Relaxed structures: C2/m Al2O3(100) on I4mm BaSrTi2O6(110) [perovskite (100)]

2 cells of Al2O3(100) on 1 of BaSrTi2O6(110), with [001] along [1-11]; the film is strained by −0.3% and −3.7% in the plane and +2.0% along its normal. The learned potential PET-MAD placed the film on the substrate, for up to three pairs of terminations. DFT then relaxed up to 6 Å on each side of the interface, with the rest of the substrate held and the rest of the film rigid, and the same atoms of each slab alone.

The strained slab of C2/m Al2O3(100) alone (32 Al and 48 O atoms), relaxed in r2SCAN+rVV10:
80
Lattice="5.5915 0 0 -0.0288 5.5914 0 0 0 34.56" pbc="T T F"
O 2.895 0.105 6.581
O 5.356 0.111 6.557
O 2.881 2.901 6.581
O 5.341 2.907 6.557
Al 4.122 1.506 6.821
Al 4.107 4.302 6.821
Al 1.323 0.108 7.418
Al 1.309 2.903 7.419
O 1.298 1.505 8.476
O 1.284 4.301 8.477
O 4.15 1.507 8.642
O 4.136 4.303 8.642
Al 4.12 0.109 9.657
Al 4.106 2.905 9.658
Al 1.386 1.505 10.368
Al 1.371 4.301 10.368
O 2.58 0.112 10.456
O 2.565 2.907 10.456
O 0.053 0.105 10.571
O 0.039 2.901 10.571
O 1.231 1.507 12.347
O 1.216 4.302 12.347
Al 5.476 0.108 12.53
O 4.271 1.501 12.485
Al 5.462 2.904 12.53
O 4.257 4.297 12.485
Al 2.733 1.503 13.314
Al 2.719 4.298 13.314
O 2.689 0.104 14.343
O 2.675 2.9 14.343
O 0.012 0.109 14.398
O -0.003 2.905 14.398
Al 5.547 1.507 15.428
Al 5.533 4.303 15.428
Al 2.819 0.106 16.211
Al 2.805 2.902 16.211
O 4.009 1.509 16.258
O 3.994 4.305 16.258
O 1.46 1.503 16.393
O 1.446 4.299 16.393
O 2.658 0.109 18.164
O 2.644 2.905 18.164
O 0.107 0.103 18.302
Al 1.298 1.506 18.347
O 0.093 2.899 18.302
Al 1.284 4.301 18.347
Al 4.161 0.105 19.131
Al 4.146 2.901 19.131
O 1.425 1.507 20.215
O 4.103 1.502 20.16
O 1.411 4.303 20.215
O 4.088 4.298 20.16
Al 1.383 0.109 21.245
Al 1.369 2.905 21.245
Al 4.233 1.504 22.028
Al 4.218 4.3 22.028
O 5.436 0.111 22.075
O 5.422 2.907 22.075
O 2.888 0.105 22.21
O 2.874 2.901 22.21
O 4.065 1.505 23.977
O 4.05 4.301 23.977
O 1.537 1.499 24.084
O 1.522 4.295 24.084
Al 2.732 0.106 24.185
Al 2.718 2.901 24.185
Al -0.002 1.501 24.889
Al -0.017 4.297 24.889
O 5.559 0.103 25.906
O 5.544 2.899 25.906
O 2.82 0.107 26.073
O 2.806 2.903 26.073
Al 2.796 1.505 27.134
Al 2.782 4.301 27.134
Al 5.589 0.105 27.728
Al 5.574 2.9 27.728
O 1.222 1.506 27.971
O 4.357 1.498 27.998
O 1.208 4.302 27.971
O 4.343 4.294 27.998

The interface (32 Al, 5 Ba, 78 O, 5 Sr and 10 Ti atoms), relaxed in r2SCAN+rVV10:
130
Lattice="5.5915 0 0 -0.0288 5.5914 0 0 0 56" pbc="T T F"
O 1.266 4.208 7.249
O 4.052 1.434 7.254
O 1.283 1.476 7.261
O 4.03 4.243 7.267
Ti 2.86 0.03 7.367
Ti 0.057 2.826 7.365
Sr 2.8 2.828 9.088
O 2.732 0.042 9.226
Ba 5.584 0.033 9.168
O 5.501 2.837 9.224
Ti 2.846 0.019 11.218
O 1.295 1.448 11.209
O 4.104 1.436 11.191
Ti 0.034 2.813 11.218
O 1.292 4.233 11.207
O 4.089 4.255 11.197
O 2.739 0.049 13.163
Sr 5.584 0.007 13.163
Ba 2.758 2.819 13.163
O 5.528 2.852 13.163
O 1.331 1.457 15.135
O 4.134 1.45 15.14
Ti -0.013 2.795 15.135
O 1.324 4.246 15.13
O 4.112 4.253 15.135
Ti 2.768 5.59 15.135
Ba 5.568 0.024 17.107
O 2.747 0.056 17.107
Sr 2.774 2.803 17.107
O 5.521 2.845 17.107
O 1.331 1.457 19.079
O 4.134 1.45 19.074
Ti -0.013 2.795 19.079
O 1.324 4.246 19.084
O 4.112 4.253 19.079
Ti 2.768 5.59 19.079
Sr 5.573 0.009 21.035
Ba 2.753 2.82 21.019
O 5.527 2.863 21.01
O 2.749 0.039 21.072
Ti 2.768 0.011 23.002
O 1.359 1.425 23.026
O 4.126 1.425 23.028
O 1.355 4.258 23.042
O 4.106 4.264 23.045
Ti 5.555 2.8 23.086
Sr 2.758 2.798 24.722
O 5.53 2.838 24.867
Ba 5.554 0.023 25.022
O 2.747 0.084 25.196
Al 2.752 0.088 27.081
O 1.486 1.522 27.299
O 3.996 1.529 27.279
O 1.47 4.246 27.307
O 3.987 4.249 27.282
Al 2.736 2.887 27.724
Al 5.53 1.501 28.219
Al 5.518 4.274 28.231
O 5.524 0.094 29.245
O 2.781 0.092 29.344
O 5.507 2.885 29.273
O 2.769 2.888 29.462
Al 2.739 1.443 30.412
Al 2.725 4.332 30.413
Al 0.015 0.091 31.154
O 1.198 1.489 31.224
Al 0.006 2.885 31.17
O 1.182 4.291 31.222
O 4.262 1.482 31.349
O 4.248 4.286 31.347
O 5.449 0.092 33.128
O 5.435 2.887 33.128
O 2.898 0.086 33.266
Al 4.089 1.489 33.311
O 2.884 2.882 33.266
Al 4.075 4.284 33.311
Al 1.36 0.088 34.095
Al 1.346 2.883 34.095
O 1.302 1.485 35.124
O 1.288 4.281 35.124
O 4.216 1.49 35.18
O 4.202 4.286 35.18
Al 4.175 0.092 36.209
Al 4.16 2.888 36.209
O 2.636 0.094 37.039
Al 1.432 1.487 36.992
O 2.621 2.889 37.039
Al 1.418 4.283 36.992
O 0.088 0.088 37.174
O 0.073 2.884 37.174
O 1.271 1.49 38.945
O 1.257 4.285 38.945
Al 5.517 0.091 39.128
O 4.312 1.484 39.083
Al 5.502 2.886 39.128
O 4.297 4.28 39.083
Al 2.774 1.486 39.912
Al 2.759 4.281 39.912
O 2.73 0.087 40.941
O 2.716 2.883 40.941
O 0.053 0.092 40.997
O 0.038 2.888 40.997
Al -0.004 1.49 42.027
Al -0.018 4.285 42.027
Al 2.86 0.089 42.809
Al 2.846 2.885 42.809
O 4.049 1.492 42.856
O 4.035 4.287 42.856
O 1.501 1.486 42.992
O 1.487 4.282 42.992
O 2.692 0.09 44.758
O 2.678 2.886 44.758
O 0.164 0.084 44.865
O 0.15 2.88 44.865
Al 1.345 1.486 44.966
Al 1.331 4.282 44.966
Al 4.217 0.086 45.671
Al 4.202 2.882 45.671
O 4.172 1.484 46.687
O 4.157 4.279 46.687
O 1.433 1.488 46.854
O 1.419 4.284 46.854
Al 1.424 0.09 47.915
Al 1.409 2.886 47.915
Al 4.202 1.485 48.509
Al 4.187 4.281 48.509
O 2.985 0.083 48.779
O 5.441 0.091 48.752
O 2.97 2.879 48.779
O 5.427 2.887 48.752
